Relaxed structures from a DFT study of the etch step (*Ge)(*GeH)(*Si)Si(OH) + HCl(g) → (*Ge)(*GeH)SiCl(OH) + *SiH (HCl breaking the Si-Si back bond) on Si0.5Ge0.5(100), with OH on each dimer's Si and H on its Ge, on alternate sides of the row

They can include metastable forms, forms that only their symmetry keeps from distorting, and reference structures, such as a clean host or a free molecule. Many lattices were held, and may come from another functional. Learned potentials proposed many of the starting structures, and made any amorphous part.

A slab (1 Cl, 28 Ge, 25 H, 4 O and 28 Si atoms), relaxed in r2SCAN+rVV10 with the first 32 atoms held:
86
Lattice="11.0667 0 0 0 11.0667 0 0 0 27.5" pbc="T T F"
H 3.598 0.842 6.015
H 9.121 0.841 6.005
H 4.704 1.916 6.021
H 10.257 1.954 6.036
H 0.807 3.582 6.037
H 6.372 3.599 6.017
H 1.93 4.685 6.029
H 7.483 4.721 6.046
H 9.133 6.326 6.044
H 3.584 6.371 6
H 4.724 7.489 6.036
H 10.237 7.505 6.044
H 0.831 9.102 6.049
H 6.342 9.119 6.042
H 1.928 10.234 6.017
H 7.467 10.225 6.018
Ge 2.767 0 6.959
Ge 8.3 0 6.959
Si 0 2.767 6.959
Ge 5.533 2.767 6.959
Ge 2.767 5.533 6.959
Si 8.3 5.533 6.959
Si 0 8.3 6.959
Si 5.533 8.3 6.959
Si 1.383 1.383 8.343
Ge 6.917 1.383 8.343
Si 4.15 4.15 8.343
Ge 9.683 4.15 8.343
Si 1.383 6.917 8.343
Si 6.917 6.917 8.343
Ge 4.15 9.683 8.343
Ge 9.683 9.683 8.343
Si 2.72 2.811 9.673
Si 0.048 5.517 9.706
Ge 5.537 5.53 9.727
Ge 2.755 8.278 9.745
Si 8.253 8.303 9.69
Si 5.545 11.05 9.718
Ge 0.001 0.043 9.765
Ge 8.334 2.741 9.791
Ge 4.11 1.387 10.991
Ge 9.657 6.9 10.998
Si 1.361 4.128 11.132
Si 6.936 4.159 11.075
Si 1.4 9.7 11.066
Si 9.718 1.399 11.231
Ge 4.163 6.917 11.226
Ge 6.901 9.668 11.173
Ge 5.534 2.767 12.384
Si 8.275 5.539 12.381
Ge 11.058 8.319 12.379
Si 2.769 11.052 12.372
Ge 8.332 0.001 12.635
Si 0.036 2.763 12.577
Ge 2.725 5.489 12.613
Si 5.533 8.306 12.649
Si 1.447 1.288 13.822
Ge 9.642 4.229 13.872
Si 6.959 6.827 13.861
Ge 1.306 6.985 13.948
Si 9.778 9.63 13.911
Si 4.086 9.77 13.851
Ge 6.827 1.424 13.964
Ge 4.211 4.079 13.958
Si 4.976 0.456 15.148
Ge 8.812 7.77 15.076
Ge 2.264 8.888 15.143
Si 0.49 10.605 15.093
Ge 3.242 2.18 15.155
Ge 7.776 3.322 15.177
Si 6.034 5.064 15.155
Si 10.563 6.031 15.163
H 8.385 8.192 16.533
H 2.807 2.516 16.601
H 8.187 2.98 16.632
H 2.663 8.545 16.596
O 11.048 11.037 16.612
O 5.264 0.084 16.738
O 5.527 5.47 16.674
O 11.035 5.651 16.698
H 5.916 10.469 16.923
H 0.608 0.458 17.156
H 10.345 5.411 17.329
H 6.21 5.582 17.349
H 8.362 7.087 17.661
Cl 8.248 6.106 18.525

A slab (1 Cl, 28 Ge, 25 H, 4 O and 28 Si atoms), relaxed in r2SCAN+rVV10 with the first 32 atoms held:
86
Lattice="11.0667 0 0 0 11.0667 0 0 0 27.5" pbc="T T F"
H 3.598 0.842 6.015
H 9.121 0.841 6.005
H 4.704 1.916 6.021
H 10.257 1.954 6.036
H 0.807 3.582 6.037
H 6.372 3.599 6.017
H 1.93 4.685 6.029
H 7.483 4.721 6.046
H 9.133 6.326 6.044
H 3.584 6.371 6
H 4.724 7.489 6.036
H 10.237 7.505 6.044
H 0.831 9.102 6.049
H 6.342 9.119 6.042
H 1.928 10.234 6.017
H 7.467 10.225 6.018
Ge 2.767 0 6.959
Ge 8.3 0 6.959
Si 0 2.767 6.959
Ge 5.533 2.767 6.959
Ge 2.767 5.533 6.959
Si 8.3 5.533 6.959
Si 0 8.3 6.959
Si 5.533 8.3 6.959
Si 1.383 1.383 8.343
Ge 6.917 1.383 8.343
Si 4.15 4.15 8.343
Ge 9.683 4.15 8.343
Si 1.383 6.917 8.343
Si 6.917 6.917 8.343
Ge 4.15 9.683 8.343
Ge 9.683 9.683 8.343
Si 5.535 0.01 9.71
Si 2.726 2.81 9.688
Si 0.074 5.508 9.715
Ge 5.53 5.531 9.725
Ge 2.755 8.263 9.743
Si 8.263 8.293 9.679
Ge 0.002 0.041 9.763
Ge 8.319 2.742 9.79
Ge 4.123 1.412 11.03
Ge 9.678 6.894 10.987
Si 6.917 4.159 11.077
Si 1.4 9.684 11.055
Ge 6.907 9.692 11.111
Si 9.71 1.401 11.217
Si 1.397 4.132 11.174
Ge 4.16 6.904 11.238
Si 8.271 5.542 12.345
Ge 11.064 8.307 12.383
Si 2.76 11.04 12.354
Ge 5.533 2.809 12.457
Si 0.01 2.773 12.567
Si 5.531 8.366 12.567
Ge 8.343 11.032 12.601
Ge 2.778 5.478 12.717
Si 6.998 6.943 13.718
Si 1.375 1.235 13.764
Si 4.061 9.737 13.836
Ge 6.836 1.363 13.926
Ge 9.603 4.243 13.865
Si 9.749 9.584 13.91
Ge 1.281 6.968 13.976
Ge 4.229 4.024 14.153
H 6.093 6.019 14.451
Si 4.942 0.433 15.089
Ge 3.131 2.076 15.119
Ge 8.748 7.781 15.119
Ge 2.236 8.881 15.147
Si 0.446 10.584 15.073
Ge 7.921 3.111 15.247
Si 10.498 6.05 15.176
Si 5.851 4.128 16.026
H 8.582 2.531 16.525
H 8.292 8.189 16.537
H 2.682 2.313 16.58
H 2.657 8.565 16.599
O 11.025 11.063 16.584
O 5.29 0.213 16.716
O 10.958 5.644 16.711
H 6.004 10.672 16.939
H 0.58 0.532 17.088
H 5.457 2.127 17.121
Cl 5.953 5.885 17.118
O 5.348 3.091 17.192
H 10.27 5.365 17.324

A slab (1 Cl, 28 Ge, 25 H, 4 O and 28 Si atoms), relaxed in r2SCAN+rVV10 with the first 32 atoms held:
86
Lattice="11.0667 0 0 0 11.0667 0 0 0 27.5" pbc="T T F"
H 3.598 0.842 6.015
H 9.121 0.841 6.005
H 4.704 1.916 6.021
H 10.257 1.954 6.036
H 0.807 3.582 6.037
H 6.372 3.599 6.017
H 1.93 4.685 6.029
H 7.483 4.721 6.046
H 9.133 6.326 6.044
H 3.584 6.371 6
H 4.724 7.489 6.036
H 10.237 7.505 6.044
H 0.831 9.102 6.049
H 6.342 9.119 6.042
H 1.928 10.234 6.017
H 7.467 10.225 6.018
Ge 2.767 0 6.959
Ge 8.3 0 6.959
Si 0 2.767 6.959
Ge 5.533 2.767 6.959
Ge 2.767 5.533 6.959
Si 8.3 5.533 6.959
Si 0 8.3 6.959
Si 5.533 8.3 6.959
Si 1.383 1.383 8.343
Ge 6.917 1.383 8.343
Si 4.15 4.15 8.343
Ge 9.683 4.15 8.343
Si 1.383 6.917 8.343
Si 6.917 6.917 8.343
Ge 4.15 9.683 8.343
Ge 9.683 9.683 8.343
Si 2.719 2.811 9.674
Si 0.05 5.517 9.704
Ge 5.535 5.532 9.725
Ge 2.755 8.278 9.747
Si 8.253 8.302 9.69
Si 5.545 11.051 9.718
Ge 0.005 0.041 9.765
Ge 8.335 2.739 9.791
Ge 4.108 1.388 10.994
Ge 9.663 6.904 10.995
Si 1.362 4.131 11.132
Si 6.939 4.164 11.069
Si 1.4 9.698 11.073
Si 9.721 1.396 11.231
Ge 4.161 6.915 11.227
Ge 6.901 9.668 11.171
Ge 5.528 2.784 12.377
Si 8.281 5.541 12.373
Ge 11.049 8.327 12.387
Si 2.771 11.051 12.379
Si 0.038 2.765 12.577
Ge 2.718 5.493 12.62
Si 5.538 8.301 12.647
Ge 8.344 11.056 12.632
Si 1.443 1.287 13.825
Ge 6.84 1.436 13.928
Ge 9.64 4.228 13.87
Si 6.987 6.844 13.85
Si 9.761 9.611 13.934
Si 4.082 9.752 13.856
Ge 4.215 4.091 13.965
Ge 1.285 6.979 13.951
Si 5.008 0.441 15.098
Ge 3.257 2.166 15.142
Si 6.055 5.104 15.138
Ge 8.786 7.782 15.145
Ge 2.248 8.885 15.144
Si 0.478 10.606 15.094
Ge 7.765 3.328 15.168
Si 10.52 6.036 15.167
H 2.844 2.484 16.604
H 8.162 2.967 16.622
O 5.724 5.685 16.649
H 8.351 8.151 16.58
H 2.646 8.544 16.598
O 5.424 11.004 16.647
O 11.052 11.039 16.618
O 10.856 5.486 16.693
H 0.599 0.495 17.143
H 6.085 0.477 17.097
H 5.211 5.137 17.25
H 0.011 6.144 17.359
H 5.042 9.65 17.771
Cl 4.866 8.778 18.723

A slab (1 Cl, 28 Ge, 25 H, 4 O and 28 Si atoms), relaxed in r2SCAN+rVV10 with the first 32 atoms held:
86
Lattice="11.0667 0 0 0 11.0667 0 0 0 27.5" pbc="T T F"
H 3.598 0.842 6.015
H 9.121 0.841 6.005
H 4.704 1.916 6.021
H 10.257 1.954 6.036
H 0.807 3.582 6.037
H 6.372 3.599 6.017
H 1.93 4.685 6.029
H 7.483 4.721 6.046
H 9.133 6.326 6.044
H 3.584 6.371 6
H 4.724 7.489 6.036
H 10.237 7.505 6.044
H 0.831 9.102 6.049
H 6.342 9.119 6.042
H 1.928 10.234 6.017
H 7.467 10.225 6.018
Ge 2.767 0 6.959
Ge 8.3 0 6.959
Si 0 2.767 6.959
Ge 5.533 2.767 6.959
Ge 2.767 5.533 6.959
Si 8.3 5.533 6.959
Si 0 8.3 6.959
Si 5.533 8.3 6.959
Si 1.383 1.383 8.343
Ge 6.917 1.383 8.343
Si 4.15 4.15 8.343
Ge 9.683 4.15 8.343
Si 1.383 6.917 8.343
Si 6.917 6.917 8.343
Ge 4.15 9.683 8.343
Ge 9.683 9.683 8.343
Si 2.719 2.811 9.674
Si 0.05 5.517 9.704
Ge 5.537 5.53 9.725
Ge 2.755 8.277 9.746
Si 8.253 8.303 9.69
Si 5.545 11.052 9.718
Ge 0.004 0.042 9.765
Ge 8.335 2.738 9.792
Ge 4.109 1.388 10.994
Ge 9.662 6.902 10.994
Si 1.36 4.129 11.132
Si 6.938 4.162 11.071
Si 1.398 9.697 11.07
Si 9.72 1.396 11.233
Ge 4.162 6.911 11.225
Ge 6.9 9.669 11.171
Ge 5.529 2.781 12.381
Si 8.282 5.54 12.373
Ge 11.047 8.326 12.383
Si 2.769 11.049 12.375
Si 0.037 2.764 12.579
Ge 2.719 5.489 12.618
Si 5.537 8.299 12.644
Ge 8.342 11.057 12.635
Si 1.442 1.283 13.823
Si 6.988 6.844 13.847
Si 4.077 9.747 13.849
Ge 6.839 1.435 13.936
Ge 9.637 4.226 13.872
Ge 1.283 6.975 13.944
Si 9.761 9.609 13.931
Ge 4.213 4.087 13.969
Si 5.007 0.428 15.098
Ge 3.257 2.158 15.144
Si 6.051 5.109 15.136
Ge 8.786 7.783 15.144
Ge 2.246 8.879 15.141
Si 0.477 10.603 15.091
Ge 7.763 3.33 15.176
Si 10.52 6.035 15.165
H 2.837 2.476 16.604
H 8.165 2.968 16.627
O 5.719 5.713 16.638
H 8.349 8.154 16.578
H 2.646 8.536 16.594
O 5.418 10.957 16.636
O 11.051 11.043 16.614
O 10.866 5.485 16.689
H 6.09 0.405 17.097
H 0.587 0.526 17.125
H 5.145 5.216 17.227
H 0.048 6.141 17.347
H 5.057 9.545 17.724
Cl 4.894 8.672 18.677

A slab (1 Cl, 28 Ge, 25 H, 4 O and 28 Si atoms), relaxed in r2SCAN+rVV10 with the first 32 atoms held:
86
Lattice="11.0667 0 0 0 11.0667 0 0 0 27.5" pbc="T T F"
H 3.598 0.842 6.015
H 9.121 0.841 6.005
H 4.704 1.916 6.021
H 10.257 1.954 6.036
H 0.807 3.582 6.037
H 6.372 3.599 6.017
H 1.93 4.685 6.029
H 7.483 4.721 6.046
H 9.133 6.326 6.044
H 3.584 6.371 6
H 4.724 7.489 6.036
H 10.237 7.505 6.044
H 0.831 9.102 6.049
H 6.342 9.119 6.042
H 1.928 10.234 6.017
H 7.467 10.225 6.018
Ge 2.767 0 6.959
Ge 8.3 0 6.959
Si 0 2.767 6.959
Ge 5.533 2.767 6.959
Ge 2.767 5.533 6.959
Si 8.3 5.533 6.959
Si 0 8.3 6.959
Si 5.533 8.3 6.959
Si 1.383 1.383 8.343
Ge 6.917 1.383 8.343
Si 4.15 4.15 8.343
Ge 9.683 4.15 8.343
Si 1.383 6.917 8.343
Si 6.917 6.917 8.343
Ge 4.15 9.683 8.343
Ge 9.683 9.683 8.343
Si 2.719 2.811 9.673
Si 0.05 5.517 9.705
Ge 5.536 5.532 9.724
Ge 2.756 8.277 9.746
Si 8.254 8.302 9.689
Si 5.546 11.05 9.718
Ge 0.004 0.042 9.764
Ge 8.333 2.74 9.792
Ge 4.111 1.388 10.991
Ge 9.661 6.903 10.997
Si 1.365 4.131 11.132
Si 6.937 4.165 11.071
Si 1.399 9.697 11.068
Si 9.72 1.397 11.23
Ge 4.164 6.913 11.226
Ge 6.902 9.667 11.172
Ge 5.523 2.787 12.38
Si 8.277 5.542 12.377
Ge 11.05 8.327 12.384
Si 2.77 11.051 12.37
Si 0.039 2.766 12.572
Ge 2.727 5.489 12.62
Si 5.542 8.297 12.647
Ge 8.343 11.057 12.633
Si 1.446 1.288 13.817
Si 4.081 9.751 13.846
Ge 6.84 1.438 13.927
Ge 9.639 4.225 13.865
Si 6.986 6.841 13.863
Ge 1.291 6.979 13.943
Si 9.765 9.612 13.93
Ge 4.222 4.096 13.977
Si 4.998 0.446 15.082
Ge 3.252 2.171 15.14
Ge 8.802 7.779 15.141
Ge 2.247 8.891 15.137
Si 0.477 10.615 15.088
Ge 7.772 3.322 15.172
Si 6.065 5.091 15.165
Si 10.531 6.027 15.16
H 2.834 2.469 16.603
H 8.178 2.955 16.619
H 8.376 8.149 16.579
H 2.647 8.55 16.592
O 5.402 10.979 16.635
O 11.056 11.059 16.611
O 5.718 5.469 16.727
O 10.873 5.463 16.679
H 5.637 6.402 16.979
H 0.565 0.595 17.092
H 5.921 0.524 17.17
H 0.157 6.091 17.317
H 5.414 9.483 17.367
Cl 5.472 8.386 18.108

A slab (1 Cl, 28 Ge, 25 H, 4 O and 28 Si atoms), relaxed in r2SCAN+rVV10 with the first 32 atoms held:
86
Lattice="11.0667 0 0 0 11.0667 0 0 0 27.5" pbc="T T F"
H 3.598 0.842 6.015
H 9.121 0.841 6.005
H 4.704 1.916 6.021
H 10.257 1.954 6.036
H 0.807 3.582 6.037
H 6.372 3.599 6.017
H 1.93 4.685 6.029
H 7.483 4.721 6.046
H 9.133 6.326 6.044
H 3.584 6.371 6
H 4.724 7.489 6.036
H 10.237 7.505 6.044
H 0.831 9.102 6.049
H 6.342 9.119 6.042
H 1.928 10.234 6.017
H 7.467 10.225 6.018
Ge 2.767 0 6.959
Ge 8.3 0 6.959
Si 0 2.767 6.959
Ge 5.533 2.767 6.959
Ge 2.767 5.533 6.959
Si 8.3 5.533 6.959
Si 0 8.3 6.959
Si 5.533 8.3 6.959
Si 1.383 1.383 8.343
Ge 6.917 1.383 8.343
Si 4.15 4.15 8.343
Ge 9.683 4.15 8.343
Si 1.383 6.917 8.343
Si 6.917 6.917 8.343
Ge 4.15 9.683 8.343
Ge 9.683 9.683 8.343
Si 5.537 0.008 9.711
Si 2.728 2.809 9.687
Si 0.071 5.509 9.714
Ge 5.532 5.529 9.725
Ge 2.754 8.266 9.744
Si 8.263 8.295 9.681
Ge -0.001 0.043 9.764
Ge 8.318 2.743 9.79
Ge 4.124 1.408 11.029
Ge 9.676 6.895 10.988
Si 6.916 4.158 11.081
Si 1.399 9.688 11.057
Ge 6.91 9.692 11.118
Si 9.705 1.402 11.221
Si 1.395 4.132 11.168
Ge 4.164 6.907 11.233
Si 8.27 5.543 12.349
Ge 11.062 8.312 12.383
Si 2.76 11.042 12.357
Ge 5.542 2.795 12.457
Si 0.011 2.774 12.564
Si 5.531 8.365 12.571
Ge 8.339 11.04 12.614
Ge 2.771 5.487 12.702
Si 7.009 6.951 13.727
Si 1.377 1.244 13.768
Si 4.067 9.746 13.836
Ge 9.606 4.244 13.863
Si 9.753 9.592 13.915
Ge 6.83 1.361 13.953
Ge 1.277 6.969 13.974
Ge 4.215 4.021 14.121
H 6.115 6.026 14.477
Si 4.958 0.4 15.133
Ge 3.152 2.062 15.114
Ge 8.758 7.791 15.13
Ge 2.241 8.883 15.137
Si 0.456 10.589 15.071
Si 10.487 6.043 15.171
Ge 7.937 3.114 15.251
Si 5.865 4.17 15.945
H 8.297 8.183 16.548
H 2.683 2.342 16.572
H 8.566 2.576 16.557
H 2.649 8.566 16.595
O -0.001 11.064 16.595
O 10.808 5.492 16.702
O 5.324 10.99 16.673
H 0.571 0.64 17.027
O 5.446 2.965 17.026
Cl 5.835 5.874 17.138
H 5.647 0.657 17.212
H 10.996 6.157 17.371
H 4.719 3.172 17.623

A slab (1 Cl, 28 Ge, 25 H, 4 O and 28 Si atoms), relaxed in r2SCAN+rVV10 with the first 32 atoms held:
86
Lattice="11.0667 0 0 0 11.0667 0 0 0 27.5" pbc="T T F"
H 3.598 0.842 6.015
H 9.121 0.841 6.005
H 4.704 1.916 6.021
H 10.257 1.954 6.036
H 0.807 3.582 6.037
H 6.372 3.599 6.017
H 1.93 4.685 6.029
H 7.483 4.721 6.046
H 9.133 6.326 6.044
H 3.584 6.371 6
H 4.724 7.489 6.036
H 10.237 7.505 6.044
H 0.831 9.102 6.049
H 6.342 9.119 6.042
H 1.928 10.234 6.017
H 7.467 10.225 6.018
Ge 2.767 0 6.959
Ge 8.3 0 6.959
Si 0 2.767 6.959
Ge 5.533 2.767 6.959
Ge 2.767 5.533 6.959
Si 8.3 5.533 6.959
Si 0 8.3 6.959
Si 5.533 8.3 6.959
Si 1.383 1.383 8.343
Ge 6.917 1.383 8.343
Si 4.15 4.15 8.343
Ge 9.683 4.15 8.343
Si 1.383 6.917 8.343
Si 6.917 6.917 8.343
Ge 4.15 9.683 8.343
Ge 9.683 9.683 8.343
Si 5.536 0.01 9.71
Si 2.727 2.81 9.687
Si 0.073 5.509 9.715
Ge 5.532 5.528 9.724
Ge 2.756 8.262 9.744
Si 8.264 8.293 9.681
Ge 0 0.042 9.764
Ge 8.317 2.742 9.79
Ge 4.126 1.414 11.029
Ge 9.678 6.894 10.99
Si 6.916 4.158 11.08
Si 1.399 9.684 11.055
Ge 6.909 9.693 11.113
Si 9.706 1.402 11.219
Si 1.398 4.135 11.172
Ge 4.163 6.903 11.235
Si 8.27 5.542 12.349
Si 2.759 11.043 12.35
Ge 11.062 8.31 12.386
Ge 5.534 2.81 12.461
Si 0.008 2.776 12.562
Si 5.536 8.362 12.565
Ge 8.341 11.034 12.609
Ge 2.78 5.481 12.715
Si 7.004 6.945 13.726
Si 1.375 1.244 13.757
Si 4.067 9.741 13.826
Ge 6.843 1.378 13.935
Ge 9.6 4.238 13.865
Si 9.749 9.586 13.917
Ge 1.274 6.961 13.977
Ge 4.228 4.026 14.154
H 6.101 6.024 14.463
Si 4.96 0.427 15.08
Ge 3.135 2.07 15.116
Ge 8.753 7.784 15.13
Ge 2.232 8.89 15.128
Si 0.448 10.599 15.066
Si 10.482 6.035 15.177
Ge 7.929 3.119 15.266
Si 5.851 4.131 16.025
H 8.585 2.533 16.539
H 8.294 8.183 16.548
O 0.005 0.01 16.591
H 2.678 2.3 16.577
H 2.654 8.59 16.591
O 5.468 0.152 16.655
O 10.799 5.465 16.698
H 0.503 0.74 16.974
H 5.557 2.117 17.105
Cl 5.895 5.88 17.129
O 5.351 3.064 17.17
H 4.88 10.706 17.221
H 11.054 6.103 17.371

A slab (1 Cl, 28 Ge, 25 H, 4 O and 28 Si atoms), relaxed in r2SCAN+rVV10 with the first 32 atoms held:
86
Lattice="11.0667 0 0 0 11.0667 0 0 0 27.5" pbc="T T F"
H 3.598 0.842 6.015
H 9.121 0.841 6.005
H 4.704 1.916 6.021
H 10.257 1.954 6.036
H 0.807 3.582 6.037
H 6.372 3.599 6.017
H 1.93 4.685 6.029
H 7.483 4.721 6.046
H 9.133 6.326 6.044
H 3.584 6.371 6
H 4.724 7.489 6.036
H 10.237 7.505 6.044
H 0.831 9.102 6.049
H 6.342 9.119 6.042
H 1.928 10.234 6.017
H 7.467 10.225 6.018
Ge 2.767 0 6.959
Ge 8.3 0 6.959
Si 0 2.767 6.959
Ge 5.533 2.767 6.959
Ge 2.767 5.533 6.959
Si 8.3 5.533 6.959
Si 0 8.3 6.959
Si 5.533 8.3 6.959
Si 1.383 1.383 8.343
Ge 6.917 1.383 8.343
Si 4.15 4.15 8.343
Ge 9.683 4.15 8.343
Si 1.383 6.917 8.343
Si 6.917 6.917 8.343
Ge 4.15 9.683 8.343
Ge 9.683 9.683 8.343
Si 5.536 0.01 9.71
Si 2.727 2.81 9.687
Si 0.073 5.509 9.715
Ge 5.531 5.529 9.723
Ge 2.756 8.262 9.744
Si 8.263 8.294 9.681
Ge 0 0.042 9.764
Ge 8.318 2.743 9.79
Ge 4.126 1.413 11.03
Ge 9.678 6.895 10.989
Si 6.916 4.16 11.079
Si 1.4 9.685 11.055
Ge 6.908 9.694 11.114
Si 9.706 1.402 11.219
Si 1.398 4.135 11.173
Ge 4.163 6.902 11.235
Si 8.27 5.543 12.348
Ge 11.062 8.312 12.386
Si 2.76 11.042 12.352
Ge 5.536 2.809 12.46
Si 0.009 2.775 12.563
Si 5.535 8.362 12.565
Ge 8.34 11.037 12.61
Ge 2.781 5.48 12.717
Si 7.005 6.946 13.725
Si 1.377 1.244 13.76
Si 4.068 9.74 13.828
Ge 6.843 1.379 13.938
Ge 9.601 4.239 13.864
Si 9.748 9.588 13.917
Ge 1.275 6.963 13.975
Ge 4.23 4.023 14.153
H 6.1 6.021 14.457
Si 4.963 0.425 15.083
Ge 3.138 2.068 15.119
Ge 8.753 7.785 15.13
Ge 2.233 8.889 15.129
Si 0.449 10.598 15.067
Si 10.484 6.036 15.173
Ge 7.928 3.123 15.266
Si 5.85 4.135 16.025
H 8.584 2.539 16.54
H 8.294 8.185 16.547
O 0.004 0.008 16.593
H 2.676 2.302 16.579
H 2.651 8.584 16.592
O 5.471 0.151 16.658
O 10.806 5.466 16.694
H 0.5 0.74 16.973
H 5.558 2.123 17.106
Cl 5.887 5.89 17.119
O 5.353 3.069 17.173
H 4.881 10.707 17.224
H 0.066 6.096 17.344

A slab (1 Cl, 28 Ge, 25 H, 4 O and 28 Si atoms), relaxed in r2SCAN+rVV10 with the first 32 atoms held:
86
Lattice="11.0667 0 0 0 11.0667 0 0 0 27.5" pbc="T T F"
H 3.598 0.842 6.015
H 9.121 0.841 6.006
H 4.704 1.916 6.021
H 10.257 1.954 6.036
H 0.807 3.582 6.037
H 6.372 3.599 6.017
H 1.93 4.685 6.029
H 7.483 4.721 6.046
H 9.133 6.326 6.044
H 3.584 6.371 6
H 4.724 7.488 6.036
H 10.237 7.505 6.044
H 0.831 9.102 6.049
H 6.342 9.119 6.042
H 1.928 10.234 6.017
H 7.467 10.225 6.018
Ge 2.767 0 6.959
Ge 8.3 0 6.959
Si 0 2.767 6.959
Ge 5.533 2.767 6.959
Ge 2.767 5.533 6.959
Si 8.3 5.533 6.959
Si 0 8.3 6.959
Si 5.533 8.3 6.959
Si 1.383 1.383 8.343
Ge 6.917 1.383 8.343
Si 4.15 4.15 8.343
Ge 9.683 4.15 8.343
Si 1.383 6.917 8.343
Si 6.917 6.917 8.343
Ge 4.15 9.683 8.343
Ge 9.683 9.683 8.343
Si 5.536 0.007 9.711
Si 2.727 2.809 9.687
Si 0.071 5.509 9.714
Ge 5.532 5.53 9.726
Ge 2.754 8.265 9.745
Si 8.262 8.295 9.682
Ge 0 0.042 9.765
Ge 8.318 2.743 9.792
Ge 4.123 1.408 11.028
Ge 9.676 6.894 10.989
Si 6.917 4.158 11.083
Si 1.399 9.687 11.059
Ge 6.909 9.694 11.12
Si 9.706 1.403 11.222
Si 1.395 4.133 11.17
Ge 4.166 6.909 11.235
Si 8.271 5.542 12.353
Ge 11.059 8.311 12.384
Si 2.761 11.042 12.36
Ge 5.542 2.794 12.457
Si 0.011 2.775 12.567
Si 5.534 8.366 12.576
Ge 8.339 11.041 12.615
Ge 2.772 5.487 12.704
Si 7.013 6.951 13.731
Si 1.375 1.244 13.77
Si 4.069 9.747 13.841
Ge 9.606 4.242 13.87
Si 9.752 9.591 13.916
Ge 6.828 1.362 13.954
Ge 1.275 6.967 13.973
Ge 4.215 4.02 14.121
H 6.12 6.023 14.479
Si 4.957 0.403 15.138
Ge 3.15 2.064 15.115
Ge 8.76 7.792 15.136
Ge 2.24 8.882 15.137
Si 0.454 10.588 15.072
Si 10.489 6.042 15.176
Ge 7.935 3.112 15.257
Si 5.863 4.175 15.948
H 2.68 2.349 16.572
H 8.563 2.573 16.562
H 8.297 8.186 16.553
H 2.649 8.562 16.594
O 11.054 11.059 16.594
O 10.815 5.486 16.704
O 5.323 11.003 16.681
H 0.57 0.613 17.044
O 5.438 2.976 17.034
Cl 5.839 5.882 17.136
H 5.635 0.677 17.218
H 11.064 6.142 17.362
H 4.698 3.184 17.616
